Relaxed structures: F-43m TiCoSb(100) on F-43m GaAs(100)

2 cells of TiCoSb(100) on 2 of GaAs(100), with [001] along [001]; the film is strained by −3.2% and −3.2% in the plane and +1.9% along its normal. The learned potential PET-MAD placed the film on the substrate, for up to three pairs of terminations. DFT then relaxed up to 6 Å on each side of the interface, with the rest of the substrate held and the rest of the film rigid, and the same atoms of each slab alone.

The interface (16 As, 16 Co, 16 Ga, 16 Sb and 16 Ti atoms), relaxed in r2SCAN+rVV10:
80
Lattice="3.9949 3.9949 0 -3.9949 3.9949 0 0 0 60.48" pbc="T T F"
Ga -3.994 3.994 7.805
As -0.006 2.286 7.9
As -0.003 5.702 7.9
Ga 1.994 1.995 9.408
Ga 1.993 5.991 9.407
As -2 3.992 10.855
As 1.999 3.991 10.854
Ga 0 0 12.263
Ga 0 3.995 12.263
As 0 1.998 13.675
As 0 5.992 13.675
Ga -1.998 1.998 15.087
Ga 1.998 1.998 15.087
As -1.998 3.995 16.5
As 1.997 3.995 16.5
Ga 0 0 17.912
Ga 0 3.995 17.912
As 0 1.998 19.325
As 0 5.992 19.325
Ga -1.998 1.998 20.737
Ga 1.998 1.998 20.737
As -1.998 3.995 22.15
As 1.997 3.995 22.15
Ga 0 0.001 23.564
Ga 0 3.995 23.551
As 0 2.007 24.971
As 0 5.984 24.97
Ga -1.998 1.998 26.384
Ga 1.997 1.998 26.384
As -2.227 3.995 27.806
As 2.227 3.995 27.806
Ga 0 3.995 28.748
Co 0 0 29.315
Ti -2.007 3.995 30.64
Ti 2.006 3.995 30.641
Sb 0 1.998 30.675
Sb 0 5.992 30.675
Co -1.998 1.998 32.168
Co 1.997 1.998 32.168
Ti -0.001 2.003 33.657
Sb -2 3.995 33.653
Sb 1.999 3.995 33.653
Ti -0.001 5.987 33.657
Co -0.001 0 35.144
Co -0.001 3.995 35.144
Sb 0.001 1.998 36.632
Ti -1.998 3.995 36.631
Ti 1.998 3.995 36.631
Sb 0.001 5.993 36.632
Co -1.998 1.997 38.118
Co 1.997 1.997 38.118
Ti 0 1.997 39.605
Sb -1.996 3.996 39.606
Sb 1.999 3.996 39.606
Ti 0 5.992 39.605
Co -0.001 0 41.093
Co -0.001 3.995 41.093
Sb 0.001 1.998 42.581
Ti -1.998 3.995 42.58
Ti 1.998 3.995 42.58
Sb 0.001 5.993 42.581
Co -1.998 1.997 44.067
Co 1.997 1.997 44.067
Ti 0 1.997 45.554
Sb -1.996 3.996 45.555
Sb 1.999 3.996 45.555
Ti 0 5.992 45.554
Co -0.001 0 47.042
Co -0.001 3.995 47.042
Sb 0 2 48.49
Sb 0.002 5.991 48.489
Ti -1.996 3.995 48.56
Ti 1.999 3.995 48.561
Co -1.998 2 49.997
Co 1.998 1.999 49.996
Ti 0 5.791 51.346
Ti 0.001 2.2 51.351
Sb -2.227 3.998 51.636
Sb 2.227 3.997 51.636
Co -0.001 3.99 52.731

The strained slab of F-43m TiCoSb(100) alone (16 Co, 16 Sb and 16 Ti atoms), relaxed in r2SCAN+rVV10:
48
Lattice="3.9949 3.9949 0 -3.9949 3.9949 0 0 0 38.4" pbc="T T F"
Co 0.002 7.986 7.547
Sb 0.001 2.188 8.65
Sb 0.001 5.794 8.65
Ti -2.158 3.991 8.875
Ti 2.16 3.991 8.875
Co -1.997 5.988 10.287
Co 1.998 5.988 10.287
Ti 0.001 1.983 11.716
Ti 0.001 5.997 11.717
Sb -1.99 3.99 11.787
Sb 1.992 3.99 11.787
Co 0.001 3.99 13.25
Co 0.001 7.985 13.25
Sb 0.002 1.993 14.738
Ti -1.996 3.99 14.737
Ti 1.999 3.99 14.737
Sb 0.002 5.988 14.738
Co -1.997 5.987 16.225
Co 1.998 5.987 16.225
Ti 0.001 1.992 17.712
Sb -1.995 3.991 17.712
Sb 2 3.991 17.712
Ti 0.001 5.987 17.712
Co 0.001 3.99 19.199
Co 0.001 7.985 19.199
Sb 0.002 1.993 20.687
Ti -1.996 3.99 20.686
Ti 1.999 3.99 20.686
Sb 0.002 5.988 20.687
Co -1.997 5.987 22.174
Co 1.998 5.987 22.174
Ti 0.001 1.992 23.661
Sb -1.995 3.991 23.661
Sb 2 3.991 23.661
Ti 0.001 5.987 23.661
Co 0.001 3.99 25.148
Co 0.001 7.985 25.148
Sb 0.002 1.994 26.597
Sb 0.003 5.986 26.595
Ti -1.995 3.99 26.667
Ti 2 3.99 26.667
Co -1.995 5.989 28.102
Co 1.998 5.989 28.104
Ti 0.003 2.195 29.457
Ti 0.001 5.786 29.452
Sb -2.225 3.993 29.742
Sb 2.228 3.992 29.742
Co 0.001 3.985 30.837

The interface (16 As, 16 Co, 16 Ga, 16 Sb and 16 Ti atoms), relaxed in r2SCAN+rVV10:
80
Lattice="3.9949 3.9949 0 -3.9949 3.9949 0 0 0 60.48" pbc="T T F"
As 0.002 5.972 6.98
Ga -1.498 5.989 8.765
Ga 1.494 5.989 8.772
As -1.999 3.994 10.091
As 1.998 3.991 10.093
Ga 0 0.022 11.525
Ga -0.001 3.974 11.524
As 0 1.998 12.939
As 0 5.992 12.939
Ga -1.998 1.998 14.352
Ga 1.998 1.998 14.352
As -1.998 3.995 15.764
As 1.997 3.995 15.764
Ga 0 0 17.177
Ga 0 3.995 17.177
As 0 1.998 18.589
As 0 5.992 18.589
Ga -1.998 1.998 20.002
Ga 1.998 1.998 20.002
As -1.998 3.995 21.414
As 1.997 3.995 21.414
Ga 0 0 22.826
Ga 0 3.995 22.826
As -0.002 1.998 24.217
As -0.002 5.993 24.246
Ga -1.972 1.998 25.648
Ga 1.967 1.998 25.648
As -2.001 3.995 27.066
As 1.994 3.996 27.066
Ga -0.004 4.453 28.468
Ga -0.004 7.534 28.469
As -0.008 1.999 29.719
Co -0.008 5.994 30.194
Ti -0.008 4.029 31.426
Ti -0.009 7.959 31.426
Sb -1.984 5.994 31.486
Sb 1.967 5.994 31.485
Co -2.006 3.996 32.949
Co 1.989 3.996 32.949
Sb -0.009 4.002 34.44
Sb 3.986 3.99 34.44
Ti -1.993 1.999 34.453
Ti 1.975 1.999 34.453
Co -0.009 1.999 35.936
Co -0.009 5.994 35.936
Sb 1.989 2 37.424
Ti -0.009 3.997 37.423
Ti 3.986 3.997 37.423
Sb 1.989 5.995 37.424
Co -2.006 3.996 38.91
Co 1.988 3.996 38.91
Ti 1.988 1.999 40.398
Sb -0.008 3.998 40.398
Sb 3.987 3.998 40.398
Ti 1.988 5.994 40.398
Co -0.009 1.999 41.885
Co -0.009 5.994 41.885
Sb 1.989 2 43.373
Ti -0.009 3.997 43.372
Ti 3.986 3.997 43.372
Sb 1.989 5.995 43.373
Co -2.006 3.996 44.86
Co 1.988 3.996 44.86
Ti 1.988 1.999 46.347
Sb -0.008 3.998 46.347
Sb 3.987 3.998 46.347
Ti 1.988 5.994 46.347
Co -0.009 1.999 47.834
Co -0.009 5.994 47.834
Sb 1.987 2.001 49.281
Sb 1.991 5.995 49.283
Ti -0.009 3.998 49.353
Ti 3.986 3.998 49.353
Co -2.005 3.998 50.788
Co 1.991 3.996 50.789
Ti -1.804 2.001 52.143
Ti 1.787 1.999 52.138
Sb -0.007 4.226 52.428
Sb -0.006 7.763 52.428
Co -0.014 1.999 53.523
